Relaxed surfaces of Si3N4 (P63/m)

Miller indices refer to the conventional cell with roughly a = 15.7 Å, c = 2.9 Å. A slab's termination, or an adsorbate's site, needn't be the most stable one. Unless it was free, the lattice is the bulk crystal's, which may come from another functional.

A (10-10) slab (32 N and 24 Si atoms), relaxed in r2SCAN:
56
Lattice="2.9065 0 0 0 15.5234 0 0 0 28.2678" pbc="T T F"
Si 0.727 7.464 6.926
N 2.18 6.606 7.322
N 0.727 8.971 7.759
Si 2.18 9.147 8.735
Si 2.18 6.157 9.101
N 0.727 5.287 9.433
N 2.18 10.596 9.631
N 2.18 15.517 9.656
N 2.18 7.748 9.768
N 0.727 13.054 9.762
N 2.18 2.873 9.875
Si 0.727 11.391 10.235
Si 2.18 13.935 10.22
Si 0.727 3.712 10.254
Si 2.18 1.295 10.719
Si 2.18 7.96 11.482
N 0.727 1.377 11.7
N 0.727 8.759 11.94
N 0.727 4.016 11.979
N 0.727 11.481 11.953
N 2.18 13.834 12.01
N 2.18 6.392 12.156
Si 0.727 5.574 12.633
Si 0.727 13.126 12.607
Si 0.727 2.578 12.955
Si 0.727 10.136 12.982
N 2.18 2.485 13.922
N 2.18 10.08 13.921
N 0.727 5.443 14.347
N 0.727 13.039 14.346
Si 2.18 5.387 15.286
Si 2.18 12.945 15.313
Si 2.18 9.95 15.635
Si 2.18 2.397 15.66
N 0.727 9.132 16.112
N 0.727 1.689 16.258
N 2.18 4.042 16.314
N 2.18 6.765 16.328
N 2.18 11.507 16.288
N 2.18 14.146 16.567
Si 0.727 7.563 16.786
Si 0.727 14.229 17.549
Si 0.727 1.589 18.048
Si 2.18 4.132 18.033
Si 2.18 11.812 18.013
N 0.727 12.65 18.393
N 2.18 2.469 18.505
N 0.727 7.775 18.499
N 0.727 0.007 18.612
N 0.727 4.927 18.637
N 2.18 10.237 18.834
Si 0.727 9.367 19.166
Si 0.727 6.376 19.533
N 2.18 6.552 20.509
N 0.727 8.918 20.946
Si 2.18 8.059 21.342

A (20-21) slab (128 N and 96 Si atoms), relaxed in r2SCAN:
224
Lattice="15.5234 0 0 7.7617 14.6466 0 0 0 24.1866" pbc="T T F"
N 17.984 5.777 6.795
N 22.275 13.255 6.803
N 14.173 13.081 6.936
N 10.29 5.39 7.101
Si 3.721 4.997 7.393
N 16.005 7.914 7.449
N 9.004 8.298 7.358
Si 8.059 12.58 7.448
Si 11.817 5.063 7.5
N 4.544 0.798 7.618
N 12.582 0.798 7.579
N 3.555 3.302 7.605
N 7.958 10.877 7.624
N 11.875 3.36 7.685
N 15.666 10.795 7.689
Si 14.233 11.689 7.742
N 6.224 3.466 7.773
Si 17.129 11.715 7.774
N 14.681 3.002 7.913
Si 17 6.555 7.872
Si 7.674 7.615 7.923
N 18.454 10.795 7.936
Si 13.174 13.998 7.939
Si 21.303 14.03 7.893
N 10.798 10.485 7.992
Si 14.479 7.023 8.135
Si 13.211 2.3 8.189
Si 5.027 2.38 8.162
N 15.504 5.692 8.213
N 7.682 5.96 8.218
Si 9.376 9.727 8.169
N 11.655 13.159 8.185
N 19.828 13.187 8.213
Si 10.704 14.511 8.186
Si 18.861 14.554 8.169
N 12.816 6.196 8.31
Si 2.185 2.802 8.409
Si 10.402 2.905 8.408
N 4.853 5.811 8.372
Si 6.554 10.313 8.355
N 17.188 13.353 8.381
N 9.095 13.586 8.362
Si 9.376 5.574 8.468
Si 15.709 9.22 8.474
Si 6.361 4.874 8.63
N 6.599 8.668 8.807
N 10.275 1.295 8.907
Si 15.26 4.175 8.939
Si 11.513 11.608 8.927
N 2.28 1.26 8.981
N 14.144 8.522 8.962
Si 19.391 11.725 8.985
N 13.287 11.421 9.163
N 9.422 3.952 9.283
N 16.881 3.794 9.432
N 20.997 11.128 9.361
N 17.909 6.885 9.455
N 22.066 14.374 9.473
N 13.911 14.142 9.566
N 10.159 6.581 9.719
Si 3.929 6.171 9.828
Si 8.096 13.735 9.836
Si 11.886 6.268 9.874
N 8.915 9.631 9.935
N 5.144 2.182 9.97
N 13.034 2.205 9.964
N 16.578 9.378 9.995
Si 17.013 13.022 10.103
Si 14.007 12.554 10.282
N 6.385 4.772 10.418
Si 7.456 8.832 10.398
N 7.86 12.129 10.427
N 14.528 4.516 10.503
N 3.724 4.565 10.538
N 11.773 4.635 10.493
N 10.739 11.82 10.55
N 15.644 12.014 10.476
N 18.525 12.159 10.487
Si 5.363 0.606 10.621
Si 13.399 0.66 10.609
Si 10.381 0.976 10.641
Si 17.032 7.808 10.626
Si 14.074 8.208 10.645
Si 2.393 0.97 10.694
N 11.817 0.015 10.866
Si 5.152 3.633 10.889
Si 13.122 3.639 10.875
Si 2.185 3.971 10.926
Si 10.157 4.03 10.884
N 15.462 7.142 10.939
Si 9.217 11.055 10.869
Si 6.306 11.479 10.862
N 11.505 14.595 10.878
N 4.822 7.038 11.046
N 7.708 7.241 10.971
N 12.609 7.352 11.019
N 1.046 0.027 11.08
Si 15.817 10.423 11.146
N 16.948 14.454 11.101
Si 9.34 6.726 11.238
Si 6.366 6.223 11.358
N 6.653 9.891 11.512
N 2.415 2.41 11.608
N 10.252 2.433 11.565
Si 15.307 5.579 11.61
N 14.301 9.628 11.601
Si 11.441 12.996 11.595
Si 19.363 13.086 11.668
N 13.154 12.664 11.795
N 16.866 4.965 12.031
N 9.413 5.126 11.974
N 20.923 12.398 12.023
N 6.11 0.642 12.213
N 14.181 0.802 12.156
N 17.886 8.016 12.164
N 10.131 7.751 12.392
Si 3.922 7.328 12.519
Si 0.216 0.188 12.576
N 5.271 3.334 12.622
N 13.109 3.358 12.579
Si 11.844 7.418 12.591
N 8.984 10.787 12.586
N 16.632 10.523 12.674
Si 16.919 14.191 12.829
Si 13.945 13.688 12.949
Si 7.468 9.991 13.041
N 14.477 5.74 13.107
N 6.337 5.96 13.085
N 18.463 13.376 13.14
N 10.676 13.062 13.167
N 15.578 13.173 13.215
N 7.824 13.273 13.247
Si 5.366 1.738 13.302
Si 13.338 1.797 13.26
Si 2.401 2.129 13.312
Si 10.371 2.135 13.298
N 3.707 5.753 13.321
N 11.78 5.819 13.309
Si 16.979 8.935 13.325
Si 14.069 9.359 13.318
Si 5.142 4.792 13.545
Si 13.131 4.797 13.493
Si 9.211 12.206 13.541
N 11.799 1.203 13.649
Si 17.648 5.108 13.577
Si 10.16 5.161 13.566
N 12.546 8.594 13.637
Si 21.776 12.607 13.561
N 3.751 1.132 13.693
N 0.995 1.252 13.684
N 4.76 8.255 13.7
N 7.641 8.401 13.711
N 9.138 0.996 13.769
N 15.425 8.286 13.759
Si 15.829 11.583 13.788
Si 9.278 7.86 13.905
Si 6.272 7.392 14.084
N 2.489 3.563 14.223
N 10.379 3.586 14.217
N 6.707 11.036 14.191
N 14.37 10.784 14.252
Si 11.399 14.146 14.313
Si 15.189 6.679 14.351
Si 19.356 14.243 14.359
N 13.126 13.833 14.468
N 9.374 6.272 14.62
N 16.742 6.04 14.714
N 20.9 13.529 14.732
N 14.165 1.974 14.755
N 17.811 9.286 14.825
N 6.102 1.815 14.904
N 9.998 8.993 15.023
Si 15.787 1.593 15.248
N 13.244 4.508 15.206
Si 19.417 8.689 15.202
N 9.141 11.892 15.225
N 5.248 4.472 15.28
Si 11.772 8.807 15.259
N 16.686 11.746 15.38
Si 9.163 0.893 15.557
Si 6.147 0.193 15.718
Si 7.576 11.194 15.712
Si 5.122 2.863 15.779
Si 13.338 2.965 15.778
N 14.19 6.828 15.825
N 6.097 7.061 15.806
Si 16.731 10.102 15.832
N 18.432 14.604 15.815
N 10.469 14.219 15.877
N 15.543 0.075 15.974
Si 10.496 3.387 16.024
Si 2.313 3.468 15.997
Si 4.424 5.86 16.017
Si 12.581 5.904 16.001
N 18.98 7.227 15.974
N 11.63 7.255 16.002
Si 13.909 10.687 16.017
N 15.603 14.454 15.969
Si 8.806 13.391 16.052
Si 10.111 6.416 16.248
N 12.487 9.929 16.195
N 16.366 2.765 16.274
Si 17.505 6.384 16.294
N 20.354 9.619 16.251
Si 15.611 12.799 16.263
Si 21.808 13.859 16.315
N 9.299 2.302 16.414
Si 6.156 8.7 16.412
Si 9.052 8.726 16.445
N 3.649 2.408 16.502
N 7.62 9.62 16.498
N 11.968 2.466 16.582
N 2.942 4.97 16.608
N 10.979 4.97 16.568
N 15.327 9.537 16.563
Si 3.706 0.705 16.687
Si 15.226 7.834 16.738
N 7.28 12.5 16.737
Si 11.802 0.771 16.794
N 14.281 12.117 16.829
N 5.233 0.378 17.086
N 9.113 7.333 17.25
N 16.533 7.16 17.384
N 20.824 14.637 17.392

A (11-20) slab (64 N and 48 Si atoms), relaxed in r2SCAN:
112
Lattice="2.9065 0 0 0 26.8873 0 0 0 29.3441" pbc="T T F"
N 0.727 5.219 7.347
N 0.727 18.748 7.262
Si 0.727 20.326 7.431
Si 0.727 6.803 7.454
N 2.18 7.803 7.461
N 2.18 21.323 7.477
N 2.18 16.231 7.985
Si 0.727 17.276 8.085
N 2.18 2.735 8.182
Si 0.727 3.786 8.238
N 2.18 11.085 8.286
Si 2.18 9.292 8.526
N 2.18 24.557 8.467
Si 2.18 22.749 8.621
N 0.727 13.69 8.797
Si 0.727 11.901 8.942
Si 2.18 14.727 9.014
N 0.727 0.239 9.117
Si 0.727 25.32 9.167
Si 2.18 1.293 9.284
N 0.727 9.005 9.409
N 0.727 22.426 9.483
N 0.727 17.766 9.795
N 0.727 4.351 9.916
Si 2.18 17.252 10.535
N 0.727 11.459 10.637
N 2.18 15.48 10.575
Si 2.18 3.91 10.705
N 2.18 2.143 10.818
N 0.727 24.754 10.851
Si 0.727 9.744 10.989
Si 0.727 23.05 11.127
N 2.18 9.321 11.827
N 2.18 22.471 11.882
Si 0.727 12.338 12.118
Si 2.18 14.965 12.228
N 2.18 17.765 12.211
Si 0.727 25.769 12.24
N 2.18 26.687 12.244
N 2.18 4.657 12.273
N 2.18 13.249 12.291
Si 2.18 1.508 12.405
N 0.727 15.575 12.976
Si 0.727 17.324 13.037
Si 0.727 5.046 13.13
N 0.727 1.952 13.256
N 0.727 11.067 13.341
Si 2.18 21.486 13.32
Si 2.18 10.118 13.4
N 0.727 20.534 13.446
N 0.727 6.759 13.572
N 0.727 24.777 13.659
Si 2.18 7.269 14.383
Si 2.18 24.287 14.482
N 0.727 4.298 14.684
N 2.18 8.973 14.68
N 0.727 17.915 14.664
N 2.18 22.589 14.661
Si 0.727 2.6 14.862
Si 0.727 19.618 14.961
N 2.18 2.11 15.685
N 2.18 20.129 15.772
N 2.18 6.353 15.898
Si 0.727 16.769 15.944
Si 0.727 5.401 16.024
N 2.18 15.82 16.003
N 2.18 24.935 16.088
Si 2.18 21.842 16.214
Si 2.18 9.563 16.307
N 2.18 11.312 16.368
Si 0.727 25.379 16.939
N 0.727 0.2 17.1
Si 2.18 1.119 17.104
N 0.727 9.122 17.133
Si 0.727 11.922 17.116
N 0.727 13.638 17.053
N 0.727 22.23 17.071
Si 2.18 14.55 17.226
N 0.727 4.417 17.462
N 0.727 17.566 17.517
Si 2.18 3.837 18.217
Si 2.18 17.143 18.355
N 2.18 2.133 18.493
N 0.727 24.744 18.526
Si 0.727 22.977 18.639
N 2.18 15.429 18.707
Si 0.727 9.635 18.809
N 0.727 11.407 18.769
N 2.18 22.536 19.428
N 2.18 9.121 19.549
N 2.18 4.461 19.861
N 2.18 17.882 19.935
Si 0.727 25.594 20.06
Si 2.18 1.567 20.177
N 2.18 26.648 20.227
Si 0.727 12.16 20.33
Si 2.18 14.986 20.402
N 2.18 13.197 20.547
Si 0.727 4.138 20.723
Si 0.727 17.595 20.818
N 0.727 2.33 20.877
N 0.727 15.803 21.059
Si 2.18 23.101 21.106
N 0.727 24.152 21.163
Si 2.18 9.611 21.259
N 0.727 10.656 21.359
N 0.727 5.564 21.868
Si 2.18 6.561 21.913
N 0.727 19.084 21.883
Si 2.18 20.084 21.891
N 2.18 21.668 21.997
N 2.18 8.14 22.082

A (11-21) slab (128 N and 96 Si atoms), relaxed in r2SCAN:
224
Lattice="15.7931 0 0 -7.0942 14.1101 0 0 0 25.279" pbc="T T F"
N -0.728 1.554 6.758
N 2.708 8.692 7.048
N 4.497 11.402 7.27
N 0.319 13.649 7.431
N 13.297 3.581 7.526
N -0.275 4.452 7.506
Si 14.637 0.256 7.591
Si 3.138 12.191 7.559
N 5.965 13.761 7.628
Si -0.943 2.878 7.735
Si -1.899 5.235 7.695
N 1.526 6.384 7.699
Si 3.006 7.242 7.685
N 12.148 5.627 7.796
N 1.722 11.266 7.751
Si 11.756 0.59 8.109
Si 0.267 7.434 8.131
Si 0.354 12.206 8.124
N 6.688 2.234 8.219
N 10.998 9.255 8.271
Si 2.131 9.646 8.261
N 7.201 11.311 8.341
Si 5.713 11.969 8.287
N 2.528 3.821 8.411
Si 1.196 4.767 8.364
N -1.256 6.784 8.392
N 3.295 13.725 8.4
Si 11.932 3.853 8.45
Si 6.819 0.654 8.581
N 7.439 5.094 8.695
N 4.288 7.024 8.793
N -3.085 11.55 8.758
N 11.722 2.063 8.936
N 0.587 8.908 8.874
N 8.588 14.095 8.921
Si 5.83 6.001 9.002
Si 9.698 8.625 8.961
N -5.881 11.705 9.005
Si 6.683 3.568 9.138
Si 11.274 6.264 9.127
N 9.649 6.936 9.081
Si -4.396 10.653 9.141
Si -5.741 13.313 9.1
N -1.913 14.092 9.063
N 5.169 4.469 9.152
Si 3.964 0.98 9.469
N -0.709 2.654 9.514
Si 3.632 3.942 9.633
Si 8.285 11.158 9.552
Si 8.239 6.158 9.734
N 3.126 9.65 9.723
N -0.361 11.947 9.66
Si -2.076 12.414 9.679
N 2.475 0.255 9.784
N 11.152 4.605 9.816
N 6.789 7.177 9.881
N 5.079 12.356 9.948
N 0.673 5.057 10.047
Si -1.832 6.74 10.06
N 8.793 9.55 10.116
Si 3.57 13.209 10.105
N 7.71 0.404 10.156
Si 15.146 1.098 10.18
N -3.499 7.187 10.227
Si 3.631 8.019 10.155
N 4.038 2.395 10.339
N -1.991 5.023 10.439
N 13.57 0.546 10.524
Si 12.159 1.573 10.595
Si -0.583 4.024 10.571
N 2.065 7.373 10.576
Si 0.689 8.493 10.599
N 2.268 12.212 10.585
Si 0.665 12.884 10.723
N 7.168 3.175 10.878
N -4.442 10.333 10.936
N 7.764 12.077 11.042
N 10.94 0.457 11.147
N 3.276 4.897 11.091
Si 1.808 5.757 11.104
N -0.785 7.696 11.093
Si 2.577 10.582 11.078
Si 6.258 12.958 11.056
Si 12.224 4.526 11.164
Si 7.269 1.521 11.385
N 8.554 5.659 11.395
N -2.532 12.482 11.434
Si 1.941 0.312 11.491
N 0.408 1.05 11.532
Si 6.202 7.235 11.486
N 4.686 8.065 11.524
Si 9.894 9.575 11.484
N 1.103 9.793 11.642
N 12.36 2.886 11.689
N -5.375 12.776 11.827
Si 7.333 4.519 11.931
N 5.925 5.543 11.924
Si 11.756 7.27 11.875
N 10.163 7.928 11.936
Si -3.981 11.657 11.923
N 5.692 0.951 11.978
Si 4.373 2.008 11.986
N -0.333 3.595 12.244
Si 4.398 4.936 12.393
N 11.819 5.599 12.444
N 3.649 10.54 12.442
Si 8.881 12.128 12.358
N 0.138 12.897 12.376
N 3.02 1.1 12.535
Si 8.844 6.976 12.484
Si -1.532 13.411 12.495
N 7.34 7.897 12.601
N 1.259 5.841 12.744
N 5.638 13.154 12.678
N 8.254 1.341 12.835
Si -1.283 7.64 12.784
N 9.329 10.512 12.837
Si 4.134 14.075 12.795
Si -0.119 2.005 12.886
N -2.953 8.154 12.903
Si 4.097 8.923 12.921
N 4.612 3.346 13.035
Si 12.74 2.422 13.348
Si -0.094 4.933 13.293
N -1.413 5.99 13.301
N 2.815 13.123 13.343
N 14.148 1.398 13.355
Si 1.165 9.394 13.356
Si 1.222 13.781 13.404
N 2.56 8.275 13.452
N 7.712 4.055 13.59
N -3.918 11.258 13.637
N 3.871 5.891 13.747
Si 2.338 6.629 13.788
N -0.283 8.569 13.845
Si 3.084 11.476 13.795
N 8.292 12.986 13.755
Si 6.776 13.816 13.793
N 11.519 1.282 13.884
Si 12.803 5.42 13.894
Si 7.848 2.415 14.115
N 9.132 6.484 14.132
Si 2.472 1.184 14.175
N 1.003 2.044 14.188
Si 6.72 8.093 14.223
N 5.214 8.974 14.237
Si 10.401 10.469 14.201
N -2.03 13.355 14.186
N 1.627 10.718 14.343
N 12.904 3.766 14.401
Si -3.48 8.167 14.556
Si 4.862 2.917 14.708
Si 7.913 5.368 14.684
N 10.711 8.839 14.694
Si -3.504 12.558 14.68
N -4.88 13.678 14.703
N 6.27 1.918 14.84
N 6.502 6.395 14.755
N 0.241 4.546 14.94
Si 4.926 5.843 15.099
N 12.362 6.537 15.123
Si -6.446 13.032 15.124
N 0.684 13.864 15.052
Si 6.111 0.201 15.219
N 3.606 1.884 15.232
Si 9.408 7.842 15.174
N 4.185 11.501 15.163
N 7.899 8.695 15.331
N 6.189 13.874 15.398
Si 11.833 0.783 15.545
N 8.92 2.336 15.463
N 1.804 6.686 15.495
Si 0.647 2.999 15.646
Si -0.739 8.637 15.6
N -2.454 9.104 15.619
N 9.852 11.401 15.556
Si 4.693 9.893 15.727
N 4.988 4.287 15.765
Si 0.315 5.961 15.81
N -0.89 2.472 16.127
Si 13.39 3.373 16.141
Si 1.581 10.398 16.138
N 10.423 0.005 16.198
Si 8.798 0.677 16.152
N -0.902 6.96 16.216
Si 2.926 7.738 16.179
Si 14.242 0.94 16.277
N 8.351 4.878 16.343
N 3.066 9.347 16.274
Si 3.28 12.426 16.318
N 4.39 6.956 16.358
N -3.402 12.143 16.405
N 0.27 9.501 16.521
N 8.69 14.027 16.486
N 12.633 1.847 16.584
Si -2.54 6.287 16.698
Si 8.141 3.088 16.829
N 5.536 0.157 16.887
Si 3.083 2.174 16.915
N 1.752 3.12 16.868
N 9.683 7.326 16.879
N 5.777 9.74 16.938
Si 7.265 9.082 16.992
Si -4.947 11.405 17.018
N 1.98 11.796 17.008
N 13.384 4.707 17.06
Si -3.082 13.617 17.148
Si 8.317 6.351 17.17
Si -3.17 8.845 17.155
N 7.924 1.314 17.483
Si 5.222 4.063 17.544
N -4.537 9.785 17.528
N 2.754 0.557 17.58
Si 6.178 1.706 17.584
Si -5.821 13.809 17.594
Si 5.435 6.685 17.688
N 7.013 7.29 17.651
Si 9.84 8.86 17.72
N 4.554 2.489 17.773
N 6.776 3.36 17.753
N -3.134 7.402 17.848
N 8.481 9.649 18.009
N -5.523 12.359 18.231
N 5.007 5.387 18.521

A (11-21) slab (128 N and 96 Si atoms), relaxed in r2SCAN:
224
Lattice="15.7931 0 0 -7.0942 14.1101 0 0 0 25.2278" pbc="T T F"
N 6.079 1.334 6.765
N 10.331 8.483 6.814
N 7.43 3.904 7.231
N 8.173 13.579 7.229
N 3.594 6.226 7.328
N -3.711 10.731 7.313
Si 4.947 5.392 7.533
Si 9.425 12.646 7.547
N -2.465 13.18 7.501
Si -0.966 14.007 7.46
N 4.789 3.675 7.565
Si 9.105 7.798 7.568
N 9.266 10.968 7.563
Si 6.394 2.704 7.652
N 9.065 6.132 7.731
Si 10.805 9.836 7.712
Si 3.435 0.04 8.065
Si 10.562 5.426 8.115
N -0.916 11.115 8.191
Si -2.533 11.43 8.207
Si 7.708 5.118 8.271
N 10.634 3.851 8.401
N 6.249 6.13 8.363
N -5.108 13.426 8.408
Si 3.525 3.175 8.516
N 1.932 8.469 8.491
Si 8.027 10.372 8.521
Si 14.603 0.172 8.582
N 13.73 1.655 8.587
Si 2.871 7.007 8.6
N 0.226 3.638 8.725
N 0.129 13.667 8.711
N 8.207 8.703 8.76
N 4.507 11.208 8.792
N 3.504 1.534 8.853
N 11.781 6.443 8.898
Si -2.39 5.861 9.049
Si 3.224 12.189 8.994
N 1.388 6.21 9.132
N 1.742 11.373 9.113
N 6.082 13.472 9.097
Si -1.227 3.042 9.24
N 13.287 4.227 9.157
Si 0.101 11.946 9.161
Si 12.287 0.774 9.323
Si 0.486 7.627 9.33
N 6.616 2.278 9.45
N 10.716 9.508 9.505
Si 1.894 9.714 9.645
Si 11.656 3.671 9.723
N 2.834 4.052 9.748
Si 1.161 4.605 9.679
N -1.241 6.904 9.731
N 3.517 13.759 9.703
N 7.242 11.144 9.789
Si 5.671 11.947 9.751
N -0.12 0.257 10.02
Si 6.751 0.645 9.996
N 8.015 4.769 9.986
Si 5.605 6.332 9.99
N 4.07 7.151 9.998
N -3.108 11.592 9.975
Si -5.725 13.566 10.079
Si 9.346 8.702 10.174
N 5.125 0.045 10.429
N 11.777 2.08 10.369
N 0.413 9.016 10.37
Si 6.815 3.616 10.525
N 5.402 4.65 10.513
Si -4.54 10.809 10.518
N -5.936 11.927 10.494
Si 3.827 1.124 10.579
Si 11.216 6.445 10.601
N 9.612 7.056 10.552
N -0.377 12.036 10.88
N -1.036 2.731 10.992
N 3.025 9.649 11.007
Si -2.053 12.489 10.996
N 2.455 0.279 11.123
Si 3.907 4.102 11.108
N 11.293 4.762 11.074
Si 8.267 6.083 11.067
N 6.77 7.018 11.088
Si 8.376 11.287 11.126
N 7.718 0.451 11.428
Si 15.088 1.117 11.405
N 0.781 4.822 11.407
Si 3.49 8.004 11.386
N 5.134 12.267 11.418
Si 3.652 13.261 11.383
Si -1.786 6.828 11.467
N 8.794 9.637 11.52
N 4.123 2.463 11.585
N -3.482 7.304 11.621
N 13.561 0.519 11.895
N 1.967 7.37 11.94
N 2.302 12.269 11.884
Si 0.683 12.875 11.929
Si 12.194 1.599 11.967
Si -0.63 4.049 11.974
N -1.925 5.173 11.955
Si 0.633 8.536 11.993
N 7.188 3.13 12.174
N -4.451 10.34 12.206
Si 1.805 5.743 12.435
Si 2.546 10.618 12.358
N 10.992 0.452 12.517
Si 12.285 4.586 12.492
N 3.367 5.017 12.455
N -0.797 7.732 12.548
N 7.786 12.147 12.503
Si 6.258 12.99 12.504
Si 7.252 1.488 12.736
N 8.545 5.622 12.711
Si 6.185 7.194 12.724
N 4.657 8.036 12.725
N -2.553 12.452 12.679
Si 1.939 0.331 12.793
N 0.377 1.056 12.773
Si 9.897 9.565 12.87
N 1.101 9.843 13.022
N 12.35 2.943 13.054
Si -3.983 11.647 13.235
N 5.669 0.901 13.273
Si 4.374 2.024 13.254
Si 7.343 4.474 13.26
N 5.976 5.555 13.333
Si 11.76 7.308 13.299
N 10.141 7.915 13.344
N -5.317 12.813 13.288
N -0.378 3.611 13.643
N 0.132 12.879 13.607
N 3.649 10.546 13.708
N 2.964 1.251 13.821
Si 4.45 4.956 13.823
N 11.82 5.622 13.8
Si 8.791 6.923 13.845
N 7.309 7.916 13.809
Si 8.953 12.179 13.842
Si -1.564 13.355 13.761
Si -0.163 1.972 14.12
N 1.289 5.794 14.104
Si 4.067 8.897 14.101
N 5.674 13.165 14.14
N 8.244 1.311 14.153
N 4.78 3.343 14.236
Si -1.297 7.695 14.232
N 9.418 10.535 14.221
Si 4.176 14.101 14.161
N -2.973 8.147 14.348
Si -0.082 4.949 14.649
Si 1.227 13.738 14.627
N 14.136 1.423 14.714
Si 12.723 2.457 14.703
N 2.586 8.256 14.734
Si 1.19 9.375 14.71
N 2.831 13.128 14.676
N -1.381 6.028 14.799
N 7.761 3.993 14.859
N -3.763 11.167 14.858
Si 2.375 6.618 15.149
Si 3.097 11.481 15.054
N 11.522 1.304 15.242
Si 12.786 5.428 15.232
N 3.864 5.816 15.207
N 8.373 13.033 15.23
Si 6.838 13.851 15.237
N -0.242 8.591 15.253
N 5.201 9.04 15.439
Si 2.584 1.468 15.549
N 0.911 2.022 15.48
Si 7.881 2.402 15.504
N 8.926 6.425 15.525
Si 6.773 8.237 15.477
N -2.109 13.28 15.497
Si -5.244 10.469 15.583
N 1.727 10.675 15.722
N 12.922 3.796 15.778
Si 7.25 5.299 15.905
Si -3.836 12.557 15.897
Si 4.971 3.031 15.988
N 6.25 1.846 16.07
N 6.361 6.711 16.13
Si -3.451 8.238 16.067
N 10.701 8.81 16.115
N -4.738 13.973 16.096
Si 6.134 0.212 16.179
Si 9.219 7.995 16.234
N 0.662 13.74 16.329
N 0.24 4.539 16.375
N 7.936 8.975 16.436
N 3.518 2.435 16.503
N 12.315 6.517 16.517
N 4.236 11.481 16.468
N 5.808 4.419 16.641
Si 4.934 5.901 16.646
Si -6.221 13.176 16.628
Si 0.219 2.899 16.712
Si 4.416 9.811 16.706
N -5.282 11.714 16.737
N 8.903 2.222 16.827
N 1.758 6.757 16.82
N 6.195 14.054 16.865
Si 11.829 0.955 16.957
Si -0.817 8.753 17.021
N -2.434 9.068 17.036
Si 8.975 0.647 17.113
Si 0.31 6.034 17.163
Si 1.638 10.348 17.516
N 3.378 14.051 17.496
Si 13.143 3.369 17.576
Si 14.591 0.682 17.694
N -1.045 2.398 17.662
N -0.885 7.004 17.726
Si 3.018 7.537 17.68
N 3.177 9.215 17.664
Si 3.338 12.386 17.66
Si -2.384 6.177 17.768
N 0.361 9.453 17.915
N -6.944 13.958 17.9
N 12.108 2.17 17.997
N 4.271 6.605 17.999
N 2.112 11.7 18.413
N -2.335 4.739 18.463
